Relaxed crystal structures

Ag2BeSnTe4 (I-42m), relaxed in r2SCANh:
{"group": "I-42m", "cell": {"a": 6.06, "c": 13.149}, "sites": [["Ag", "4d", 0, 0.5, 0.25], ["Be", "2a", 0, 0, 0], ["Sn", "2b", 0, 0, 0.5], ["Te", "8i", 0.2274, 0.2274, 0.117]]}
